Relaxed surfaces of TeScAlO6 (P321)

Miller indices refer to the conventional cell with roughly a = 8.5 Å, c = 4.6 Å. A slab's termination, or an adsorbate's site, needn't be the most stable one. Unless it was free, the lattice is the bulk crystal's, which may come from another functional.

A (10-11) slab (9 Al, 54 O, 9 Sc and 9 Te atoms), relaxed in r2SCAN with the first 33 atoms held:
81
Lattice="8.4945 0 0 4.2472 8.6948 0 0 0 26.6358" pbc="T T F"
O 5.642 1.807 11.343
Al 5.935 3.706 11.336
O 5.642 5.606 11.328
O 2.821 5.651 11.3
O 2.821 1.761 11.372
O 8.477 5.709 11.536
Sc 6.94 7.22 11.861
Al 1.28 1.831 12.517
O 5.51 8.531 12.532
Te 4.247 1.639 12.655
O 4.475 3.537 12.684
O 11.251 8.198 12.743
O 8.526 8.412 12.659
O 7.128 3.681 12.813
O 9.878 3.707 12.797
Sc 3.109 4.942 13.296
Te 8.494 4.942 13.296
O 2.757 1.686 13.85
O 7.128 6.202 13.78
O 9.878 6.177 13.796
O 8.526 1.471 13.933
O 4.475 6.347 13.909
Te 4.247 8.244 13.938
O 5.51 1.352 14.06
Al 9.774 8.052 14.076
Sc 6.94 2.664 14.732
O 8.477 4.175 15.057
O 5.642 8.076 15.25
O 11.316 8.122 15.221
O 2.821 4.232 15.293
O 5.642 4.278 15.264
Al 5.935 6.177 15.257
O 8.477 8.179 15.457
O 7.083 7.804 7.484
O 8.128 3.322 7.613
Sc 7.072 4.863 8.211
O 5.465 6.14 8.516
O 4.375 1.109 8.584
O 1.41 1.231 8.689
O 8.613 6.018 8.727
O 11.241 5.686 8.832
Te 8.465 7.972 8.761
Al 5.667 8.066 8.787
O 7.182 1.117 8.977
Te 8.44 2.427 9.264
Sc 3.097 2.432 9.493
O 9.881 3.659 9.705
O 7.137 3.777 9.91
O 4.519 3.858 9.884
Te 4.207 5.772 9.971
O 4.338 7.71 10.004
O 9.819 7.684 10.016
O 7.051 7.987 9.993
Al 9.844 5.552 10.124
Sc 7.024 0.267 10.842
O 8.564 1.738 11.084
Sc 2.687 1.045 15.824
O 7.138 2.005 16.594
O 4.312 2.176 16.587
O 1.308 2.303 16.616
Te 4.221 4.133 16.639
Al 9.805 4.281 16.582
O 4.521 6.043 16.593
O 7.103 6.166 16.681
O 9.869 6.185 16.675
Sc 11.563 7.349 17.124
Te 8.492 7.394 17.223
O 2.896 0.026 17.643
O 0.076 0.072 17.728
Al 5.737 1.838 17.738
O 9.893 8.641 17.723
O 2.773 4.317 17.778
O 5.499 3.786 18.023
O 8.538 3.954 17.992
Te 8.509 2.048 18.058
Sc 6.779 5.386 18.65
Al 5.77 8.47 18.786
O 8.39 6.615 18.894
O 6.951 1.912 19.096
O 5.691 6.841 19.301
O 1.271 1.479 19.352

A (03-32) slab (21 Al, 126 O, 21 Sc and 21 Te atoms), relaxed in r2SCAN:
189
Lattice="8.4945 0 0 0 20.244 0 0 0 27.647" pbc="T T F"
O 6.954 3.083 7.567
O 5.824 19.063 8.171
O 5.781 11.846 8.356
O 8.459 5.157 8.483
O 5.765 5.385 8.513
O 3.138 5.129 8.609
O 8.334 12.272 8.629
O 3.101 18.587 8.629
O 8.312 18.803 8.633
O 3.078 7.946 8.69
Sc 5.294 3.261 8.78
O 5.775 7.808 8.762
O 8.464 7.802 8.841
O 7.724 14.929 8.771
Sc 6.286 16.335 8.794
Al 7.194 0.013 8.855
O 5.687 1.137 8.876
O 3.073 1.152 8.864
O 0.018 1.404 8.945
Te 8.266 3.355 8.862
Te 4.302 6.59 8.904
Al 6.749 13.274 8.894
Te 4.286 19.978 8.851
Al 7.304 6.523 9.021
Sc 5.71 10.104 8.982
O 5.334 14.572 8.987
O 2.621 14.695 9.245
O 1.392 3.361 9.885
Sc 1.404 8.312 9.94
O 1.573 10.483 9.966
O 4.322 16.732 10.034
Sc 0.867 14.895 10.132
O 6.97 3.401 10.211
O 1.417 17.017 10.193
O 4.03 3.432 10.323
O 7.256 10.115 10.276
O 4.154 10.317 10.304
Te 0.02 11.574 10.342
Al 2.585 4.795 10.423
Te 4.046 14.88 10.432
O 7.119 17.039 10.398
Te 0.076 18.348 10.45
Sc 1.632 1.266 10.487
Al 3.029 18.019 10.51
Al 2.883 11.72 10.633
O 7.268 19.803 10.633
O 1.395 6.202 10.748
O 4.109 6.168 10.71
O 7.094 12.867 10.698
O 1.575 19.487 10.716
O 4.338 19.485 10.66
O 7.094 6.227 10.839
O 1.41 12.832 10.767
O 4.187 12.976 10.782
O 5.587 15.031 11.671
O 5.721 1.828 11.834
O 0.047 8.287 11.773
O 2.825 15.145 11.839
O 5.708 8.468 11.877
O 2.974 1.539 12.014
O 8.491 1.74 11.974
O 2.853 8.44 11.965
O 8.269 15.165 11.952
Al 7.188 3.153 12.081
Te 0.048 6.417 12.11
Te 4.251 9.691 12.148
Al 6.79 16.462 12.149
Sc 5.825 20.031 12.064
Te 4.221 2.972 12.17
Sc 5.463 6.352 12.245
Al 7.252 9.587 12.24
O 0 11.004 12.221
O 2.807 4.277 12.263
Sc 5.78 12.967 12.279
O 8.333 17.915 12.292
O 5.644 4.244 12.415
O 0.004 4.502 12.407
O 2.991 11.143 12.355
O 5.735 10.872 12.455
O 2.882 17.913 12.47
O 5.631 17.909 12.507
O 1.392 6.529 13.459
O 7.174 6.557 13.486
O 1.513 13.544 13.502
O 4.268 19.978 13.524
O 4.191 13.45 13.642
Al 2.955 14.909 13.649
O 1.427 20.183 13.609
O 4.053 6.648 13.653
Sc 1.467 11.508 13.671
O 7.253 13.257 13.712
O 7.109 20.166 13.699
Al 2.571 7.959 13.823
Te 0.033 14.697 13.791
Sc 1.165 18.081 13.823
Te 4.235 18.081 13.823
Te 0.033 1.222 13.856
O 7.253 2.661 13.935
O 7.109 15.997 13.948
Al 2.955 1.009 13.998
O 4.191 2.468 14.005
Sc 1.467 4.41 13.976
O 4.053 9.271 13.994
O 1.427 15.98 14.038
O 1.513 2.374 14.145
O 4.268 16.184 14.123
O 1.392 9.39 14.188
O 7.174 9.362 14.161
O 5.631 18.254 15.14
O 5.735 5.046 15.192
O 0.004 11.417 15.24
O 5.644 11.675 15.232
O 2.882 18.249 15.177
O 2.991 4.775 15.292
Sc 5.78 2.951 15.368
O 0 4.915 15.426
Al 7.252 6.331 15.407
Sc 5.463 9.566 15.402
O 2.807 11.641 15.384
O 8.333 18.248 15.355
Te 4.251 6.227 15.499
Te 0.048 9.501 15.537
Te 4.221 12.946 15.477
Al 6.79 19.7 15.498
Al 7.188 12.765 15.566
O 2.974 14.38 15.633
Sc 5.825 16.131 15.583
O 8.269 0.754 15.695
O 2.853 7.478 15.682
O 8.491 14.179 15.673
O 2.825 0.773 15.808
O 5.708 7.451 15.77
O 5.721 14.09 15.813
O 0.047 7.631 15.874
O 5.587 0.887 15.976
O 7.094 9.691 16.808
O 4.187 2.942 16.865
O 1.41 3.086 16.88
O 7.094 3.052 16.949
O 1.395 9.717 16.899
O 4.109 9.751 16.937
O 1.575 16.675 16.931
Al 2.883 4.198 17.014
O 7.268 16.36 17.014
O 4.338 16.678 16.987
Al 3.029 18.143 17.137
Te 4.046 1.038 17.215
Al 2.585 11.124 17.224
Sc 1.632 14.653 17.16
Te 0.076 17.815 17.197
O 7.119 19.123 17.249
Te 0.02 4.345 17.305
O 4.154 5.602 17.343
O 4.03 12.487 17.324
O 7.256 5.804 17.371
O 6.97 12.518 17.436
Sc 0.867 1.023 17.515
O 1.417 19.145 17.454
O 4.322 19.43 17.613
O 1.573 5.435 17.681
Sc 1.404 7.606 17.707
O 1.392 12.557 17.762
O 2.621 1.224 18.402
Al 7.304 9.395 18.626
O 5.334 1.347 18.66
Sc 5.71 5.815 18.665
Te 4.302 9.328 18.743
O 0.018 14.515 18.702
Al 6.749 2.644 18.753
O 8.464 8.116 18.806
Te 8.266 12.563 18.785
O 3.073 14.766 18.783
O 5.687 14.781 18.771
Al 7.194 15.906 18.792
Te 4.286 16.184 18.796
O 7.724 0.99 18.876
O 5.775 8.11 18.885
Sc 5.294 12.658 18.867
Sc 6.286 19.828 18.853
O 8.334 3.646 19.018
O 3.078 7.972 18.957
O 3.138 10.79 19.038
O 8.312 17.36 19.014
O 3.101 17.575 19.018
O 5.765 10.534 19.134
O 8.459 10.762 19.164
O 5.781 4.073 19.291
O 5.824 17.1 19.476
O 6.954 12.836 20.08

A (10-11) slab (9 Al, 54 O, 9 Sc and 9 Te atoms), relaxed in r2SCAN with the first 33 atoms held:
81
Lattice="8.4945 0 0 4.2472 8.6948 0 0 0 26.5006" pbc="T T F"
O 8.477 4.175 11.208
O 2.821 4.232 11.444
O 5.642 4.278 11.415
Al 5.935 6.177 11.408
O 5.642 8.076 11.4
O 11.316 8.122 11.372
O 8.477 8.179 11.608
Sc 2.693 0.996 11.933
O 1.263 2.307 12.604
Al 9.774 4.302 12.589
O 4.278 2.188 12.731
Te 4.247 4.11 12.727
O 7.004 1.974 12.815
O 4.475 6.007 12.756
O 7.128 6.152 12.885
O 9.878 6.177 12.869
Te 8.494 7.413 13.368
Sc 11.603 7.413 13.368
O 2.757 4.157 13.922
O 9.878 8.648 13.868
O 7.128 8.673 13.852
O 0.228 0.123 13.981
Te 8.494 2.02 14.01
O 8.526 3.942 14.005
Al 5.527 1.828 14.148
O 5.51 3.823 14.132
Sc 6.94 5.135 14.804
O 8.477 6.646 15.129
O 1.395 1.852 15.322
O 7.068 1.898 15.293
O 5.642 6.749 15.336
Al 5.935 8.648 15.329
O 11.316 6.703 15.365
O 5.498 2.123 7.326
O 5.562 5.474 7.436
O 4.093 5.624 7.452
O 2.705 1.737 7.576
O 8.198 5.666 7.746
Al 5.76 3.777 7.94
Sc 6.853 7.09 8.159
Te 4.236 1.594 8.646
O 5.48 8.585 8.632
O 8.507 8.363 8.686
Al 1.464 1.837 8.92
O 9.873 3.707 8.866
O 11.263 8.028 8.898
O 7.142 3.612 9.037
O 4.378 3.51 9.05
Sc 3.15 5.131 9.191
Te 8.507 4.928 9.44
O 9.871 6.164 9.885
O 7.132 6.191 10.005
Te 4.216 8.22 10.036
O 5.543 1.301 10.056
O 8.54 1.485 10.078
O 2.857 1.616 10.064
O 4.561 6.327 10.077
Al 9.814 8.05 10.107
Sc 6.896 2.61 10.864
O 4.347 1.964 15.595
Sc 2.71 3.391 15.783
O 4.321 4.647 16.427
O 9.831 4.695 16.627
Al 9.784 6.796 16.561
Te 4.186 6.55 16.681
O 7.157 8.667 16.659
O 7.154 4.385 16.861
O 4.607 8.424 16.882
O 5.628 0.014 16.974
Sc 7.371 1.188 17.163
Te 4.19 1.249 17.399
Al 5.553 4.182 17.585
O 2.999 2.634 17.689
O 11.243 6.631 17.844
O 8.498 6.458 17.851
O 5.669 2.446 18.004
O 8.579 2.438 18.001
Te 8.708 4.333 18.076
O 5.468 5.97 18.179
Sc 6.97 7.529 18.276
O 3.776 0.356 19.015

A (11-20) slab (9 Al, 54 O, 9 Sc and 9 Te atoms), relaxed in r2SCAN with the first 27 atoms held:
81
Lattice="4.635 0 0 0 14.7128 0 0 0 26.6371" pbc="T T F"
Sc 0 4.664 11.697
Sc 0 10.049 11.697
O 1.311 1.665 11.826
O 3.368 3.05 11.761
O 1.267 11.663 11.761
O 3.324 13.048 11.826
O 1.081 6.548 11.886
O 3.554 8.165 11.886
Sc 0 0 12.113
O 3.554 5.769 13.235
O 1.081 8.944 13.235
Te 2.332 2.452 13.252
O 1.311 4.081 13.283
Te 0 7.356 13.252
O 3.324 10.632 13.283
Te 2.303 12.261 13.252
O 3.368 0.862 13.479
O 1.267 13.85 13.479
O 3.368 3.444 14.515
Al 2.318 5.14 14.531
Al 2.318 9.573 14.531
O 1.267 11.269 14.515
O 1.311 1.611 14.646
O 1.081 6.578 14.635
O 3.554 8.135 14.635
O 3.324 13.102 14.646
Al 2.318 0 14.94
O 1.373 4.337 7.453
O 3.262 10.376 7.453
O 3.899 1.126 7.591
O 0.736 13.587 7.591
O 3.541 5.735 7.71
O 1.094 8.977 7.71
Sc 0.246 2.823 8.039
Sc 0 7.356 8.048
Sc 4.389 11.89 8.039
Te 0 0 8.894
Te 2.35 4.964 8.925
Te 2.285 9.749 8.925
O 1.33 1.447 9.035
O 3.305 13.266 9.035
O 3.32 3.321 9.136
O 1.315 11.392 9.136
O 1.295 6.527 9.262
O 3.34 8.185 9.262
O 1.184 3.898 10.118
O 3.451 10.815 10.118
Al 2.39 2.189 10.326
Al 2.245 12.524 10.326
O 3.662 0.834 10.37
O 0.973 13.879 10.37
O 3.276 5.726 10.46
O 1.359 8.987 10.46
Al 2.318 7.356 10.732
Sc 0.047 2.689 15.868
Sc 4.588 12.024 15.868
O 1.334 4.25 16.057
O 3.287 5.728 16.112
O 1.348 8.985 16.112
O 3.301 10.463 16.057
O 3.557 0.817 16.153
O 1.078 13.896 16.153
Sc 0 7.356 16.33
O 1.098 1.546 17.407
O 3.546 3.321 17.435
O 1.089 11.391 17.435
O 3.537 13.167 17.407
Te 0 0 17.575
Te 2.358 4.839 17.596
Te 2.277 9.873 17.596
O 1.157 6.379 17.711
O 3.478 8.334 17.711
Al 2.476 2.161 18.335
Al 2.159 12.551 18.335
Al 2.318 7.356 18.685
O 3.536 0.862 18.859
O 1.609 3.658 18.868
O 3.243 5.884 18.933
O 1.392 8.828 18.933
O 3.026 11.055 18.868
O 1.099 13.85 18.859

A (01-11) slab (9 Al, 54 O, 9 Sc and 9 Te atoms), relaxed in r2SCAN with the first 32 atoms held:
81
Lattice="8.4945 0 0 -4.2472 8.6948 0 0 0 26.568" pbc="T T F"
O 4.019 2.525 11.275
Sc 1.554 4.749 11.372
O 1.366 2.579 11.461
O 7.111 2.554 11.477
O 1.491 6.79 11.583
O 4.216 6.622 11.741
O -1.263 6.456 11.793
Al 2.968 8.055 12.027
Te 0 7.848 12.141
O 2.853 0.409 12.556
O 5.673 0.363 12.585
O 0.017 0.552 12.739
Te 0 2.471 12.807
Sc 5.386 2.471 12.807
O 0.017 4.39 12.875
O 5.673 4.578 13.028
O 2.853 4.533 13.057
Te 4.247 5.789 13.473
Al -1.28 5.581 13.586
O 2.984 7.18 13.82
O -0.031 7.014 13.873
O -2.757 6.846 14.03
O 7.111 2.388 14.137
Sc 1.554 0.193 14.242
O 1.366 2.363 14.152
O 4.019 2.417 14.339
Al 2.559 3.706 14.768
O 4.019 4.996 15.196
Sc 1.554 7.22 15.293
O -1.383 5.024 15.399
O 1.366 5.05 15.383
O 5.738 0.566 15.505
O 1.137 0.582 7.368
O 1.613 4.591 7.379
O 6.972 0.062 7.66
O -0.805 3.765 7.697
Sc 1.235 2.502 7.79
O 4.084 4.125 7.824
Te 0.025 5.347 8.257
Al 3.008 5.541 8.31
O -1.292 6.587 8.471
O 1.445 6.603 8.632
O 4.325 6.768 8.646
Te 8.478 0.001 8.756
Sc 1.272 8.681 9.041
O 2.786 2.084 9.136
O 5.655 2.084 9.076
O -0.067 1.904 9.167
Te 4.25 3.302 9.51
Al -1.323 3.094 9.721
O 0.033 4.499 9.937
O 5.785 4.384 9.987
O 2.995 4.727 9.954
O -2.857 8.549 10.079
O 2.912 8.54 10.227
Sc -2.682 6.45 10.321
O -0.26 8.632 10.402
Al 2.543 1.232 10.874
O 3.013 0.257 15.6
O 0.06 0.411 15.738
Te 4.315 1.642 16.081
Al 7.282 1.797 16.065
O 2.827 2.864 16.369
O 5.719 2.839 16.497
O 0.128 3.024 16.755
Te -0.056 4.973 16.766
O 2.915 6.953 16.789
Sc 5.367 4.893 16.935
O 0.019 6.928 16.852
O -2.841 7.108 17.115
Al -1.359 8.169 17.255
Te 4.151 8.296 17.569
O 3.958 0.912 17.784
O 7.212 1.002 17.763
Sc 1.795 2.707 17.981
O -1.408 4.89 18.015
O 1.471 0.648 18.149
O 3.939 4.532 18.212
O 1.352 4.846 18.161
Al 2.865 5.868 18.254
O 3.656 7.269 19.096

A (11-21) slab (12 Al, 72 O, 12 Sc and 12 Te atoms), relaxed in r2SCAN with the first 42 atoms held:
108
Lattice="9.6767 0 0 -1.5082 9.5585 0 0 0 27.2344" pbc="T T F"
O 2.723 1.987 11.423
O -0.701 5.201 11.46
O 5.096 8.442 11.587
Sc 7.169 4.245 11.658
Sc 3.076 7.743 11.658
O 1.308 6.573 11.941
Sc 0.856 1.001 11.965
O 8.67 0.15 12.116
O 5.137 3.567 12.061
Al 4.453 1.8 12.182
Al 1.084 4.679 12.182
O 6.172 5.978 12.527
Al 6.673 7.809 12.483
O 0.344 2.965 12.638
O 2.428 9.47 12.561
Te 4.44 5.196 12.804
O 6.253 1.295 12.879
O -1.168 7.477 12.947
O 2.723 4.385 13.094
O 3.759 6.842 13.522
O 7.545 3.786 13.713
O 1.519 0.45 13.828
O 3.84 1.93 13.998
O 0.305 5.051 13.98
O 6.128 8.415 14.198
Te 3.323 0.114 14.36
Te -0.391 3.317 14.379
O 4.943 4.585 14.554
O 1.519 7.799 14.591
O 8.824 1.482 14.718
Sc 6.804 0.783 14.789
Sc -0.287 6.843 14.789
Sc 3.076 3.599 15.096
O 3.528 9.171 15.073
O 1.214 2.747 15.247
O 7.357 6.165 15.192
Al 6.673 4.398 15.313
Al 3.304 7.277 15.313
Al 0.725 0.848 15.614
O 6.156 2.509 15.692
O -1.284 8.576 15.658
O 2.564 5.563 15.77
O 5.277 4.619 7.498
O 1.569 7.984 7.46
O 7.698 6.117 7.647
O 3.931 9.409 7.621
O 1.63 3.339 8.025
Te 7.002 4.483 8.143
O 6.887 2.518 8.173
Te 3.27 7.752 8.199
O -1.025 8.925 8.236
O 2.903 5.845 8.392
Sc 5 1.562 8.603
Sc 0.916 5.118 8.617
O 8.783 3.9 8.673
O 4.993 7.124 8.67
Sc 7.125 7.993 8.735
O 2.931 0.981 8.829
Al 0.587 8.769 8.937
Al 8.513 2.13 9.247
O 3.986 3.336 9.345
Al 4.446 5.181 9.265
O 0.207 6.844 9.447
O 7.803 0.394 9.487
Te 2.225 2.599 9.634
O 6.272 4.852 9.83
O 2.549 8.312 9.806
O 0.494 1.784 9.945
O 1.559 4.265 10.415
O 5.343 1.192 10.561
O 7.473 7.412 10.665
O 0.112 8.902 10.847
O 7.732 2.459 10.861
O 3.946 5.833 11.004
Te -0.397 7.09 11.244
Te 7.069 0.689 11.275
Te 6.665 7.785 15.935
O 8.472 3.912 15.999
O 2.549 0.464 16.105
O 4.953 6.969 16.21
O 5.951 9.446 16.581
O 0.124 6.403 16.76
O 3.726 2.946 16.852
O 2.568 7.688 17.049
O 6.073 4.525 17.147
O 0.115 1.455 17.187
Te 5.552 2.725 17.565
Te 1.852 5.963 17.564
O 7.195 7.23 17.673
O 5.181 0.81 17.85
O 1.348 4.116 17.907
Sc 1.858 9.389 17.938
Sc 8.842 3.693 18.161
Al 6.976 0.171 18.349
O 7.207 2.167 18.296
Sc 5.231 6.426 18.283
O 3.433 5.327 18.431
Al -0.735 6.898 18.357
Al 2.942 3.343 18.465
O -0.189 8.804 18.632
O 2.357 1.562 18.847
Te 0.447 0.934 18.913
O 4.847 8.157 18.888
O 8.404 5.336 18.952
O 1.057 6.773 19.037
O 4.628 3.16 19.153
O 8.535 0.051 19.315
O 0.005 2.521 19.729
